Relaxed point defects in InSeSb (P3m1)

Each is one defect in a periodic cell, named by the atoms that it adds and removes. Nearby atoms may have rearranged, and its site needn't be the most stable one. Unless it was free, the lattice is the bulk crystal's, which may come from another functional.

One In vacancy (In17Sb18Se18, charge -1), loosely relaxed in r2SCAN+rVV10:
53
Lattice="12.2098 0 0 6.1049 10.574 0 0 0 13.1703" pbc="T T T"
In 4.126 2.374 1.387
In 8.144 2.368 1.407
In 6.136 5.906 1.407
In 10.189 5.916 1.416
In 14.294 5.927 1.394
In 8.194 9.405 1.356
In 12.235 9.424 1.404
In 16.282 9.41 1.352
Se 12.235 0.33 2.068
Se 10.421 3.412 2.175
Se 14.067 3.431 2.167
Se 4.096 0.03 2.664
Se 8.175 0.018 2.674
Se 6.133 3.578 2.703
Se 4.121 7.093 2.694
Se 8.153 7.093 2.7
Se 12.246 7.082 2.67
Sb 8.174 4.644 5.555
Sb 3.977 4.667 5.604
Sb 6.057 8.327 5.573
Sb 1.979 1.182 5.728
Sb 10.157 1.158 5.699
Sb 12.186 4.656 5.712
Sb 6.054 1.133 5.801
Sb 10.137 8.213 5.765
Sb 14.187 8.198 5.792
Sb 6.096 5.886 7.092
Sb 8.131 2.386 7.321
Sb 10.12 5.811 7.326
Sb 8.055 9.391 7.346
Sb 16.277 9.38 7.349
Sb 12.156 2.328 7.39
Sb 3.999 2.395 7.359
Sb 14.226 5.798 7.37
Sb 12.159 9.364 7.455
Se 4.091 7.022 10.448
Se 6.115 3.526 10.468
Se 8.135 7.011 10.468
Se 12.202 7.028 10.512
Se 10.178 10.566 10.486
Se 14.23 10.57 10.476
Se 12.208 0.247 10.98
Se 14.038 3.396 11
Se 10.421 3.361 11.06
In 6.102 5.864 11.747
In 8.15 9.356 11.745
In 16.259 9.367 11.738
In 4.104 2.336 11.775
In 8.109 2.327 11.794
In 10.157 5.885 11.806
In 14.266 5.901 11.782
In 12.204 9.389 11.754
In 12.234 2.359 13.133

One In vacancy (In17Sb18Se18, charge -3), relaxed in r2SCAN+rVV10:
53
Lattice="12.2098 0 0 6.1049 10.574 0 0 0 13.1703" pbc="T T T"
In 6.151 5.902 1.432
In 12.232 9.417 1.399
In 3.998 2.443 1.477
In 8.279 2.431 1.474
In 10.218 5.76 1.472
In 14.291 5.776 1.467
In 8.058 9.503 1.474
In 16.417 9.495 1.468
Se 4.105 0.032 2.64
Se 8.165 0.022 2.639
Se 6.148 3.547 2.644
Se 4.107 7.092 2.631
Se 8.194 7.089 2.626
Se 12.253 7.075 2.632
Se 12.234 0.103 2.711
Se 10.258 3.511 2.722
Se 2.059 3.549 2.751
Sb 2.019 1.139 5.619
Sb 10.138 1.148 5.608
Sb 6.074 1.152 5.695
Sb 12.17 4.714 5.651
Sb 10.135 8.184 5.739
Sb 14.218 8.192 5.709
Sb 4.07 4.704 5.759
Sb 8.065 4.723 5.766
Sb 6.085 8.143 5.765
Sb 12.182 2.325 7.24
Sb 4.022 2.31 7.333
Sb 8.135 2.308 7.319
Sb 12.183 9.383 7.344
Sb 16.246 9.415 7.33
Sb 10.157 5.829 7.379
Sb 14.196 5.847 7.36
Sb 8.1 9.418 7.352
Sb 6.065 5.851 7.503
Se 2.03 3.507 10.55
Se 4.044 0.008 10.595
Se 8.152 0.006 10.595
Se 12.201 0.034 10.559
Se 6.11 3.498 10.585
Se 10.202 3.491 10.559
Se 12.214 7.012 10.599
Se 8.161 7.062 10.598
Se 16.269 7.066 10.586
In 4.015 2.392 11.836
In 8.204 2.391 11.836
In 10.166 5.781 11.833
In 14.267 5.791 11.828
In 6.105 5.869 11.793
In 8.06 9.436 11.838
In 12.2 9.391 11.785
In 16.344 9.434 11.835
In 12.247 2.36 12.495

One In vacancy (In17Sb18Se18, charge -2, atomic moments summing to 0.7 μB), relaxed in r2SCAN+rVV10:
53
Lattice="12.2098 0 0 6.1049 10.574 0 0 0 13.1703" pbc="T T T"
In 4.079 2.413 1.411
In 8.191 2.394 1.419
In 10.188 5.847 1.425
In 6.14 5.898 1.412
In 14.309 5.858 1.418
In 8.13 9.431 1.395
In 12.233 9.419 1.395
In 16.342 9.427 1.396
Se 12.231 0.243 2.312
Se 10.346 3.447 2.393
Se 14.175 3.487 2.444
Se 4.1 0.033 2.636
Se 8.168 0.015 2.647
Se 12.25 7.071 2.635
Se 6.143 3.565 2.687
Se 4.125 7.087 2.686
Se 8.163 7.084 2.676
Sb 4.003 4.675 5.636
Sb 8.134 4.668 5.619
Sb 6.064 8.271 5.632
Sb 6.07 1.137 5.732
Sb 1.996 1.16 5.683
Sb 10.156 1.156 5.662
Sb 12.172 4.674 5.682
Sb 10.139 8.203 5.743
Sb 14.196 8.198 5.741
Sb 6.078 5.874 7.218
Sb 12.17 2.326 7.338
Sb 4.019 2.357 7.328
Sb 8.13 2.351 7.31
Sb 10.128 5.819 7.339
Sb 14.212 5.816 7.348
Sb 8.078 9.396 7.346
Sb 16.259 9.394 7.336
Sb 12.172 9.375 7.395
Se 4.056 0.006 10.529
Se 8.133 0 10.525
Se 6.108 3.531 10.489
Se 4.076 7.04 10.485
Se 8.134 7.037 10.498
Se 12.2 7.024 10.552
Se 14.152 3.469 10.734
Se 12.193 0.147 10.766
Se 10.297 3.424 10.791
In 4.061 2.384 11.778
In 8.134 2.369 11.789
In 10.139 5.832 11.797
In 14.271 5.847 11.788
In 6.099 5.873 11.752
In 8.097 9.392 11.769
In 12.197 9.394 11.762
In 16.298 9.386 11.77
In 12.235 2.355 12.993

One Sb vacancy (In18Sb17Se18, charge -1), relaxed in r2SCAN+rVV10:
53
Lattice="12.2098 0 0 6.1049 10.574 0 0 0 13.1703" pbc="T T T"
In 4.101 2.354 1.425
In 8.174 2.367 1.404
In 6.116 5.883 1.43
In 10.219 5.894 1.449
In 14.248 5.898 1.449
In 8.18 9.415 1.421
In 16.278 9.415 1.392
In 12.23 2.355 1.483
In 12.235 9.415 1.457
Se 4.086 0.032 2.704
Se 8.175 0.037 2.677
Se 2.075 3.545 2.683
Se 6.139 3.533 2.669
Se 10.186 3.553 2.698
Se 8.163 7.064 2.671
Se 12.236 7.071 2.733
Se 16.294 7.078 2.672
Se 6.121 10.547 2.665
Sb 1.721 1.072 5.642
Sb 4.01 4.633 5.641
Sb 10.221 8.285 5.617
Sb 12.041 4.496 5.676
Sb 8.069 4.676 5.7
Sb 6.082 8.102 5.72
Sb 10.733 1.437 5.793
Sb 14.239 8.303 5.762
Sb 6.11 1.154 5.85
Sb 14.139 5.758 7.23
Sb 10.148 5.912 7.197
Sb 8.141 9.344 7.242
Sb 3.804 2.321 7.282
Sb 8.366 2.362 7.336
Sb 16.397 9.54 7.305
Sb 6.016 5.766 7.363
Sb 12.187 9.362 7.422
Se 0.008 0.011 10.545
Se 8.12 0.009 10.519
Se 6.087 3.519 10.525
Se 12.207 7.035 10.547
Se 16.261 7.031 10.531
Se 10.18 10.565 10.543
Se 10.208 3.528 10.559
Se 14.223 3.513 10.593
Se 8.136 7.03 10.559
In 4.069 2.336 11.802
In 8.138 2.362 11.772
In 6.083 5.863 11.796
In 10.18 5.873 11.819
In 14.232 5.875 11.819
In 8.142 9.396 11.79
In 12.214 9.388 11.814
In 16.261 9.398 11.757
In 12.203 2.336 11.854

One Sb vacancy (In18Sb17Se18, charge -3), loosely relaxed in r2SCAN+rVV10:
53
Lattice="12.2098 0 0 6.1049 10.574 0 0 0 13.1703" pbc="T T T"
In 10.241 5.848 1.308
In 4.143 2.316 1.35
In 12.208 2.337 1.357
In 6.142 5.851 1.385
In 14.283 5.856 1.409
In 8.208 9.444 1.358
In 8.231 2.2 1.498
In 16.159 9.415 1.552
In 12.526 9.476 1.556
Se 8.212 7.063 2.546
Se 4.135 -0.001 2.633
Se 2.072 3.478 2.594
Se 6.141 3.531 2.641
Se 12.237 6.985 2.636
Se 6.146 10.572 2.628
Se 10.25 3.577 2.663
Se 4.115 6.989 2.697
Se 8.366 0.08 3.24
Sb 10.143 1.222 5.38
Sb 10.284 8.251 5.406
Sb 6.163 8.127 5.608
Sb 14.249 8.111 5.568
Sb 8.068 4.745 5.696
Sb 5.875 1.272 5.816
Sb 3.834 4.556 5.846
Sb 1.401 1.353 6.739
Sb 12.106 4.028 6.8
Sb 16.309 9.488 7.063
Sb 8.203 2.295 7.188
Sb 12.244 9.341 7.181
Sb 5.961 5.831 7.289
Sb 10.033 6.114 7.282
Sb 8.292 9.105 7.269
Sb 14.134 5.905 7.492
Sb 3.922 2.338 7.655
Se 10.233 3.591 10.339
Se 3.982 0.053 10.423
Se 12.162 0.04 10.484
Se 6.061 3.583 10.5
Se 14.214 3.614 10.516
Se 8.087 7.069 10.55
Se 12.206 7.141 10.525
Se 8.06 0.11 10.623
Se 16.237 7.201 10.613
In 4.034 2.385 11.715
In 12.168 2.407 11.707
In 10.179 5.885 11.692
In 8.104 9.455 11.734
In 8.189 2.544 11.812
In 6.047 5.915 11.778
In 14.207 5.957 11.786
In 12.08 9.486 11.898
In 16.2 9.571 11.895

One Se vacancy (In18Sb18Se17, charge -2), relaxed in r2SCAN+rVV10:
53
Lattice="12.2098 0 0 6.1049 10.574 0 0 0 13.1703" pbc="T T T"
In 8.313 2.273 1.388
In 14.272 5.877 1.406
In 4.114 2.325 1.457
In 6.162 5.866 1.544
In 10.145 5.854 1.503
In 16.717 9.234 1.508
In 12.201 9.453 1.486
In 12.473 2.005 1.558
In 7.378 9.753 1.604
Se 6.248 3.431 2.635
Se 10.348 3.437 2.609
Se 12.235 7.06 2.645
Se 14.453 10.496 2.59
Se 10.054 10.562 2.644
Se 2.142 3.595 2.681
Se 8.144 7.152 2.701
Se 4.063 6.915 2.806
Sb 8.195 4.641 5.529
Sb 4.093 4.605 5.614
Sb 10.182 8.218 5.627
Sb 14.236 8.2 5.646
Sb 6.094 8.283 5.57
Sb 1.994 1.145 5.711
Sb 6.093 1.105 5.65
Sb 10.21 1.116 5.689
Sb 12.222 4.64 5.656
Sb 6.16 5.862 7.128
Sb 8.132 2.339 7.246
Sb 14.279 5.828 7.249
Sb 10.161 5.85 7.235
Sb 4.076 2.293 7.312
Sb 8.132 9.336 7.291
Sb 12.208 9.349 7.319
Sb 16.28 9.331 7.307
Sb 12.193 2.337 7.362
Se 8.065 0.03 10.502
Se 12.125 0.108 10.542
Se 10.119 3.612 10.493
Se 14.268 3.576 10.504
Se 16.292 7.079 10.545
Se 3.983 0.021 10.634
Se 6.092 3.599 10.593
Se 12.169 7.083 10.624
Se 8.098 7.161 10.682
In 4.043 2.403 11.821
In 8.146 2.379 11.763
In 14.262 5.9 11.78
In 12.163 9.465 11.845
In 12.178 2.49 11.904
In 6.073 5.945 11.9
In 10.113 5.891 11.869
In 16.226 9.463 11.864
In 7.978 9.537 12.004

One Se vacancy (In18Sb18Se17, charge -4), relaxed in r2SCAN+rVV10:
53
Lattice="12.2098 0 0 6.1049 10.574 0 0 0 13.1703" pbc="T T T"
In 8.217 2.377 1.407
In 14.325 5.898 1.432
In 6.138 6.025 1.384
In 10.075 6.01 1.39
In 12.269 9.509 1.38
In 4.086 2.348 1.521
In 16.69 9.679 1.475
In 7.807 9.798 1.612
In 12.209 1.486 2.501
Se 10.202 3.649 2.494
Se 8.2 0.042 2.632
Se 6.176 3.635 2.572
Se 12.23 7.121 2.556
Se 16.321 7.158 2.647
Se 2.148 3.625 2.716
Se 8.112 7.221 2.661
Se 4.246 0.049 2.796
Sb 2.016 1.227 5.516
Sb 12.182 4.748 5.544
Sb 4.098 4.78 5.483
Sb 6.084 8.385 5.544
Sb 10.149 1.262 5.645
Sb 8.166 4.736 5.593
Sb 14.225 8.303 5.64
Sb 6.137 1.243 5.678
Sb 10.163 8.25 5.667
Sb 6.11 5.995 7.141
Sb 12.234 2.414 7.219
Sb 4.038 2.466 7.181
Sb 14.257 5.877 7.166
Sb 8.108 9.499 7.24
Sb 10.187 5.874 7.277
Sb 12.195 9.451 7.3
Sb 16.278 9.47 7.275
Sb 8.139 2.465 7.356
Se 4.016 6.852 10.389
Se 8.121 6.868 10.353
Se 14.163 10.567 10.374
Se 10.134 10.545 10.505
Se 6.058 3.458 10.601
Se 12.212 6.99 10.584
Se 6.062 10.399 10.662
Se 10.329 3.347 10.838
Se 14.096 3.323 10.804
In 6.08 5.869 11.729
In 12.188 9.415 11.737
In 8.134 2.249 11.787
In 10.101 5.819 11.778
In 14.26 5.752 11.808
In 16.109 9.22 11.84
In 4.026 2.241 11.884
In 8.161 9.179 11.941
In 12.224 1.913 12.52

One Se vacancy (In18Sb18Se17, charge -1, atomic moments summing to 0.6 μB), relaxed in r2SCAN+rVV10:
53
Lattice="12.2098 0 0 6.1049 10.574 0 0 0 13.1703" pbc="T T T"
In 8.242 2.319 1.434
In 14.271 5.905 1.429
In 12.347 2.066 1.517
In 4.101 2.35 1.452
In 6.159 5.847 1.505
In 10.174 5.889 1.482
In 12.192 9.437 1.481
In 16.707 9.4 1.513
In 7.546 9.641 1.569
Se 3.922 -0.001 2.627
Se 10.292 3.485 2.635
Se 14.422 10.53 2.607
Se 6.19 3.468 2.697
Se 2.088 3.566 2.661
Se 4.111 7.016 2.725
Se 8.141 7.126 2.688
Se 12.235 7.075 2.684
Sb 8.182 4.683 5.515
Sb 6.099 1.087 5.61
Sb 10.232 1.099 5.647
Sb 4.055 4.675 5.602
Sb 6.083 8.29 5.632
Sb 1.998 1.136 5.694
Sb 12.215 4.663 5.678
Sb 10.164 8.222 5.691
Sb 14.224 8.197 5.72
Sb 6.143 5.848 7.148
Sb 4.085 2.327 7.242
Sb 8.142 2.346 7.162
Sb 12.193 2.332 7.332
Sb 10.146 5.838 7.268
Sb 14.263 5.819 7.313
Sb 8.118 9.367 7.334
Sb 16.27 9.369 7.341
Sb 12.191 9.386 7.354
Se 12.176 0.045 10.493
Se 6.101 3.561 10.546
Se 4.024 0.015 10.608
Se 8.117 0.003 10.585
Se 14.247 3.544 10.558
Se 10.142 3.563 10.56
Se 8.113 7.107 10.645
Se 12.179 7.068 10.583
Se 16.286 7.071 10.577
In 4.072 2.384 11.817
In 8.121 2.372 11.807
In 12.184 2.373 11.844
In 14.24 5.895 11.802
In 12.17 9.422 11.845
In 6.087 5.891 11.867
In 10.142 5.89 11.857
In 16.302 9.444 11.852
In 8.049 9.482 11.937

One Se vacancy (In18Sb18Se17, charge -3, atomic moments summing to 0.6 μB), relaxed in r2SCAN+rVV10:
53
Lattice="12.2098 0 0 6.1049 10.574 0 0 0 13.1703" pbc="T T T"
In 4.082 2.353 1.429
In 8.226 2.376 1.385
In 6.134 5.92 1.399
In 14.302 5.908 1.39
In 10.144 5.977 1.359
In 12.259 9.489 1.374
In 16.749 9.541 1.444
In 7.674 9.617 1.541
In 12.222 1.644 2.436
Se 4.094 0.007 2.635
Se 8.277 0.009 2.57
Se 6.163 3.547 2.596
Se 10.164 3.665 2.562
Se 4.116 7.112 2.64
Se 8.135 7.135 2.622
Se 12.242 7.119 2.583
Se 2.164 3.628 2.667
Sb 1.984 1.209 5.612
Sb 8.134 4.72 5.65
Sb 12.188 4.72 5.634
Sb 4.074 4.756 5.596
Sb 6.084 8.338 5.635
Sb 6.102 1.191 5.704
Sb 10.153 1.216 5.692
Sb 10.154 8.232 5.706
Sb 14.212 8.261 5.699
Sb 4.024 2.414 7.26
Sb 12.2 2.389 7.316
Sb 10.163 5.859 7.327
Sb 14.242 5.867 7.284
Sb 6.099 5.959 7.253
Sb 16.26 9.435 7.338
Sb 8.114 9.468 7.316
Sb 8.12 2.408 7.359
Sb 12.179 9.422 7.357
Se 4.048 6.953 10.441
Se 8.122 6.974 10.427
Se 14.224 10.566 10.448
Se 6.086 3.501 10.516
Se 12.213 7.024 10.518
Se 6.094 10.516 10.545
Se 10.161 10.563 10.487
Se 10.301 3.409 10.725
Se 14.128 3.4 10.697
In 10.137 5.844 11.744
In 6.094 5.867 11.745
In 12.199 9.411 11.735
In 4.047 2.309 11.796
In 8.141 2.318 11.76
In 14.247 5.802 11.763
In 16.252 9.327 11.792
In 8.131 9.318 11.867
In 12.221 2.067 12.399

One interstitial In atom (In19Sb18Se18, charge +1), loosely relaxed in r2SCAN+rVV10:
55
Lattice="12.2098 0 0 6.1049 10.574 0 0 0 13.1703" pbc="T T T"
In 8.179 2.364 1.474
In 12.221 2.36 1.549
In 6.124 5.87 1.479
In 10.22 5.889 1.464
In 14.275 5.904 1.48
In 8.182 9.388 1.531
In 12.296 9.389 1.494
In 16.286 9.373 1.469
In 4.119 2.342 1.554
Se 8.201 0.031 2.742
Se 2.07 3.559 2.741
Se 8.171 7.032 2.736
Se 12.25 7.048 2.748
Se 4.093 7.053 2.749
Se 10.243 10.549 2.746
Se 6.115 10.558 2.725
Se 6.158 3.535 2.76
Se 10.189 3.561 2.752
Sb 2.024 1.154 5.328
Sb 4.058 4.829 5.462
Sb 12.188 4.792 5.521
Sb 5.99 8.168 5.54
Sb 6.165 1.049 5.629
Sb 10.053 1.1 5.555
Sb 8.115 4.646 5.648
Sb 10.238 8.137 5.599
Sb 14.184 8.245 5.739
Sb 12.176 2.344 6.978
Sb 4.055 2.409 6.972
Sb 8.104 9.353 7.004
Sb 14.245 5.809 7.237
Sb 6.068 5.864 7.232
Sb 8.122 2.308 7.298
Sb 10.157 5.815 7.276
Sb 16.283 9.398 7.286
Sb 12.129 9.368 7.379
In 2.033 1.201 8.91
Se 4.087 7.053 10.543
Se 8.137 0.004 10.583
Se 6.094 3.516 10.591
Se 10.181 3.517 10.585
Se 8.136 7.056 10.59
Se 12.202 7.056 10.551
Se 4.069 0.019 10.699
Se 12.201 0.023 10.709
Se 14.247 3.61 10.775
In 8.136 2.352 11.842
In 6.095 5.871 11.838
In 10.179 5.875 11.828
In 4.108 2.391 11.949
In 12.163 2.405 11.946
In 14.252 6.034 11.878
In 8.135 9.353 11.923
In 12.258 9.373 11.874
In 16.214 9.361 11.858

One interstitial In atom (In19Sb18Se18, charge +3), loosely relaxed in r2SCAN+rVV10:
55
Lattice="12.2098 0 0 6.1049 10.574 0 0 0 13.1703" pbc="T T T"
In 4.066 2.391 1.032
In 8.194 2.311 1.374
In 12.155 2.296 1.35
In 6.096 5.943 1.36
In 10.168 5.865 1.371
In 14.259 5.937 1.373
In 8.058 9.351 1.357
In 12.277 9.358 1.378
In 16.285 9.369 1.394
Se 4.06 0.08 2.416
Se 2.07 3.492 2.476
Se 6.059 3.504 2.475
Se 10.187 3.533 2.647
Se 4.079 7.035 2.692
Se 8.15 7.039 2.653
Se 12.204 7.035 2.656
Se 14.261 10.572 2.659
Se 18.308 10.568 2.665
In 4.066 2.283 4.357
Sb 12.227 4.769 5.615
Sb 14.347 8.341 5.61
Sb 10.195 1.272 5.729
Sb 10.219 8.271 5.705
Sb 8.133 4.687 5.771
Sb 6.168 8.213 5.787
Sb 2.085 1.163 6.236
Sb 6.072 1.217 6.255
Sb 4.095 4.57 6.258
Sb 10.21 5.894 7.298
Sb 14.138 6.056 7.315
Sb 12.125 2.552 7.41
Sb 12.305 9.212 7.447
Sb 16.339 9.482 7.351
Sb 8.278 2.427 7.526
Sb 6.224 5.923 7.505
Sb 8.226 9.211 7.53
Sb 4.06 2.288 7.982
Se 6.151 3.55 10.474
Se 10.136 3.496 10.478
Se 14.133 3.579 10.461
Se 8.114 7.022 10.466
Se 12.171 7.033 10.488
Se 16.242 7.041 10.467
Se 10.159 10.472 10.488
Se 14.232 10.546 10.499
Se 18.284 10.555 10.458
In 4.025 2.353 11.474
In 12.16 2.317 11.726
In 6.066 5.897 11.736
In 10.153 5.851 11.734
In 8.079 9.363 11.73
In 16.269 9.376 11.746
In 8.134 2.312 11.753
In 14.212 5.909 11.751
In 12.219 9.361 11.757

One interstitial In atom (In19Sb18Se18, charge -1), relaxed in r2SCAN+rVV10:
55
Lattice="12.2098 0 0 6.1049 10.574 0 0 0 13.1703" pbc="T T T"
In 10.491 5.63 1.189
In 14.256 5.814 1.339
In 6.217 5.91 1.342
In 4.044 2.382 1.404
In 8.235 2.378 1.44
In 12.228 9.411 1.425
In 12.227 2.146 1.522
In 8.216 9.217 1.613
In 16.254 9.295 1.64
Se 6.132 3.549 2.569
Se 8.353 6.806 2.633
Se 12.285 7.043 2.624
Se 4.111 0.035 2.695
Se 8.115 0.035 2.736
Se 2.068 3.548 2.714
Se 4.134 6.887 2.694
Se 10.207 3.47 2.818
Se 6.155 10.368 2.881
Sb 10.405 8.067 5.335
Sb 14.128 7.997 5.416
Sb 6.151 7.964 5.537
Sb 2.045 1.148 5.564
Sb 10.165 1.066 5.619
Sb 12.246 4.522 5.635
Sb 6.11 1.164 5.657
Sb 4.1 4.532 5.728
Sb 8.148 4.55 5.681
Sb 8.323 9.221 6.936
Sb 16.233 9.163 7.055
Sb 12.257 9.288 7.129
Sb 10.218 5.849 7.157
Sb 14.232 5.795 7.237
Sb 8.179 2.21 7.343
Sb 12.213 2.166 7.3
Sb 6.136 5.724 7.35
Sb 4.045 2.185 7.357
In 6.187 9.889 8.979
Se 7.747 7.51 10.239
Se 10.072 3.726 10.443
Se 14.184 3.684 10.531
Se 12.159 7.184 10.522
Se 16.25 7.327 10.482
Se 3.978 0.072 10.613
Se 8.14 0.103 10.621
Se 6.062 3.617 10.571
Se 12.136 0.465 11.453
In 9.838 6.204 11.61
In 6.043 6.056 11.695
In 14.242 6.066 11.722
In 3.962 2.475 11.782
In 8.17 2.506 11.799
In 12.168 9.49 11.802
In 8.135 9.469 12.022
In 16.158 9.495 12.042
In 12.052 3.606 12.288

One interstitial In atom (In19Sb18Se18, charge -3), relaxed in r2SCAN+rVV10:
55
Lattice="12.2098 0 0 6.1049 10.574 0 0 0 13.1703" pbc="T T T"
In 14.444 5.586 1.217
In 10.255 5.819 1.439
In 4.357 2.073 1.487
In 12.258 2.253 1.534
In 6.127 5.839 1.493
In 8.195 2.408 1.601
In 12.267 9.323 1.624
In 8.198 9.365 1.638
In 16.273 9.366 1.621
Se 12.394 6.865 2.606
Se 2.189 3.374 2.747
Se 8.209 6.968 2.734
Se 10.243 3.564 2.84
Se 4.081 6.982 2.755
Se 8.166 0.053 2.857
Se 6.217 3.6 2.896
Se 6.119 10.471 2.905
Se 10.244 10.321 3.04
Sb 2.024 1.118 5.36
Sb 10.097 1.194 5.52
Sb 14.197 8.301 5.458
Sb 6.13 1.128 5.556
Sb 4.023 4.815 5.641
Sb 12.115 4.868 5.665
Sb 6.095 8.076 5.682
Sb 10.165 8.081 5.808
Sb 8.068 4.729 5.932
Sb 4.025 2.319 7.038
Sb 12.226 2.356 7.011
Sb 16.229 9.412 7.138
Sb 8.08 9.474 7.214
Sb 8.118 2.226 7.326
Sb 14.199 6.02 7.264
Sb 12.243 9.395 7.261
Sb 5.953 5.859 7.514
Sb 10.164 5.797 7.575
In 1.921 1.616 9.314
Se 2.932 4.232 9.509
Se 12.052 7.197 10.616
Se 6.141 3.49 10.701
Se 10.156 3.472 10.668
Se 8.024 7.119 10.695
Se 4.011 0.041 10.755
Se 8.101 0.028 10.779
Se 16.109 7.082 10.78
Se 12.081 0.044 10.927
In 13.846 5.35 11.549
In 10.105 5.864 11.807
In 3.681 2.628 11.863
In 12.527 2.688 11.931
In 5.957 5.857 11.856
In 8.136 2.4 11.99
In 16.169 9.34 12.043
In 8.085 9.443 12.004
In 12.157 9.462 12.012

One interstitial In atom (In19Sb18Se18, charge +2, atomic moments summing to 0.6 μB), loosely relaxed in r2SCAN+rVV10:
55
Lattice="12.2098 0 0 6.1049 10.574 0 0 0 13.1703" pbc="T T T"
In 4.062 2.371 1.018
In 12.143 2.301 1.343
In 8.046 9.342 1.335
In 8.186 2.306 1.364
In 6.098 5.939 1.355
In 10.165 5.864 1.404
In 14.242 5.93 1.365
In 12.277 9.346 1.354
In 16.276 9.377 1.391
Se 4.054 0.039 2.374
Se 2.064 3.487 2.445
Se 6.054 3.503 2.45
Se 10.174 3.519 2.655
Se 4.069 7.036 2.673
Se 8.137 7.047 2.661
Se 12.205 7.043 2.669
Se 14.247 10.569 2.658
Se 18.304 10.568 2.657
In 4.063 2.258 4.357
Sb 12.284 4.738 5.627
Sb 10.219 8.31 5.716
Sb 14.339 8.319 5.679
Sb 10.199 1.257 5.759
Sb 8.135 4.7 5.773
Sb 6.174 8.219 5.809
Sb 2.043 1.146 6.228
Sb 6.124 1.207 6.232
Sb 4.12 4.646 6.182
Sb 10.247 5.902 7.259
Sb 14.158 6.024 7.384
Sb 16.344 9.472 7.386
Sb 8.299 2.453 7.546
Sb 12.105 2.549 7.459
Sb 6.243 5.938 7.536
Sb 12.29 9.227 7.486
Sb 8.222 9.207 7.565
Sb 4.07 2.335 7.903
Se 14.124 3.578 10.45
Se 18.279 10.56 10.45
Se 6.151 3.55 10.467
Se 10.13 3.519 10.506
Se 8.128 7.011 10.484
Se 12.165 7.024 10.491
Se 16.244 7.044 10.47
Se 10.157 10.462 10.471
Se 14.23 10.551 10.478
In 4.02 2.345 11.447
In 12.152 2.321 11.724
In 6.07 5.894 11.735
In 14.209 5.906 11.745
In 8.075 9.362 11.717
In 12.222 9.36 11.739
In 16.261 9.385 11.742
In 8.128 2.312 11.751
In 10.158 5.861 11.777

One interstitial Sb atom (In18Sb19Se18, charge +1), loosely relaxed in r2SCAN+rVV10:
55
Lattice="12.2098 0 0 6.1049 10.574 0 0 0 13.1703" pbc="T T T"
In 8.176 2.267 1.437
In 12.218 2.296 1.39
In 6.134 5.818 1.398
In 10.203 5.828 1.391
In 14.255 5.831 1.406
In 16.297 9.35 1.435
In 4.097 2.298 1.523
In 8.137 9.327 1.491
In 12.276 9.297 1.545
Se 10.199 3.49 2.634
Se 2.022 3.493 2.657
Se 6.17 3.487 2.674
Se 12.23 6.929 2.734
Se 4.095 6.975 2.658
Se 8.17 6.955 2.691
Se 10.2 10.503 2.715
Se 6.106 10.565 2.698
Se 14.296 10.53 2.77
Sb 6.057 8.313 5.229
Sb 4.124 4.524 5.398
Sb 14.283 8.316 5.382
Sb 10.188 8.127 5.533
Sb 12.058 4.524 5.635
Sb 1.884 1.222 5.699
Sb 8.172 4.512 5.741
Sb 5.842 1.292 5.937
Sb 9.95 1.271 5.856
Sb 14.208 5.881 6.885
Sb 6.057 6.045 6.912
Sb 8.045 9.248 7.057
Sb 16.333 9.283 7.118
Sb 12.269 9.253 7.162
Sb 10.145 5.877 7.297
Sb 12.095 2.31 7.437
Sb 7.929 2.348 7.595
Sb 3.731 1.28 7.853
Sb 3.986 4.119 8.253
Se 10.14 3.434 10.528
Se 4.061 7.003 10.55
Se 8.132 6.973 10.518
Se 12.214 6.978 10.524
Se 6.138 10.463 10.513
Se 14.244 10.457 10.536
Se 6.082 3.408 10.612
Se 2.018 3.428 10.653
Se 10.243 10.411 10.822
In 8.153 2.213 11.808
In 12.135 2.218 11.78
In 6.097 5.821 11.778
In 10.173 5.802 11.763
In 14.233 5.835 11.8
In 16.298 9.342 11.799
In 4.057 2.251 11.928
In 12.327 9.235 11.934
In 8.096 9.265 11.871

One interstitial Sb atom (In18Sb19Se18, charge +3), relaxed in r2SCAN+rVV10:
55
Lattice="12.2098 0 0 6.1049 10.574 0 0 0 13.1703" pbc="T T T"
In 10.2 5.869 1.441
In 14.281 5.917 1.426
In 4.125 2.356 1.529
In 8.175 2.375 1.459
In 12.21 2.373 1.513
In 6.147 5.855 1.465
In 8.182 9.364 1.518
In 12.269 9.397 1.461
In 16.331 9.369 1.452
Se 8.208 0.009 2.677
Se 14.273 3.587 2.689
Se 4.104 7.038 2.729
Se 8.177 7.024 2.742
Se 12.247 7.048 2.685
Se 6.132 10.573 2.71
Se 10.239 10.554 2.72
Se 6.157 3.528 2.764
Se 10.19 3.551 2.75
Sb 2.066 1.232 5.033
Sb 10.017 1.067 5.62
Sb 3.997 4.924 5.61
Sb 6.2 0.977 5.723
Sb 8.09 4.679 5.739
Sb 12.146 4.899 5.68
Sb 5.907 8.18 5.68
Sb 10.309 8.078 5.784
Sb 14.17 8.285 5.913
Sb 12.267 2.293 6.808
Sb 8.106 9.531 6.783
Sb 4.008 2.366 6.876
Sb 8.119 2.328 7.379
Sb 14.211 5.847 7.423
Sb 6.057 5.868 7.373
Sb 10.089 5.785 7.483
Sb 16.264 9.452 7.457
Sb 12.121 9.391 7.581
Sb 2.041 1.138 8.737
Se 4.101 7.036 10.501
Se 8.139 7.049 10.544
Se 12.2 7.039 10.521
Se 6.102 3.506 10.559
Se 10.186 3.501 10.55
Se 14.254 10.559 10.57
Se 0.04 0.012 10.662
Se 4.044 0.02 10.673
Se 14.254 3.56 10.708
In 8.144 2.347 11.824
In 6.111 5.859 11.816
In 10.171 5.857 11.802
In 14.263 5.995 11.815
In 16.242 9.331 11.817
In 12.264 9.352 11.828
In 4.12 2.395 11.924
In 12.168 2.394 11.909
In 8.143 9.318 11.915
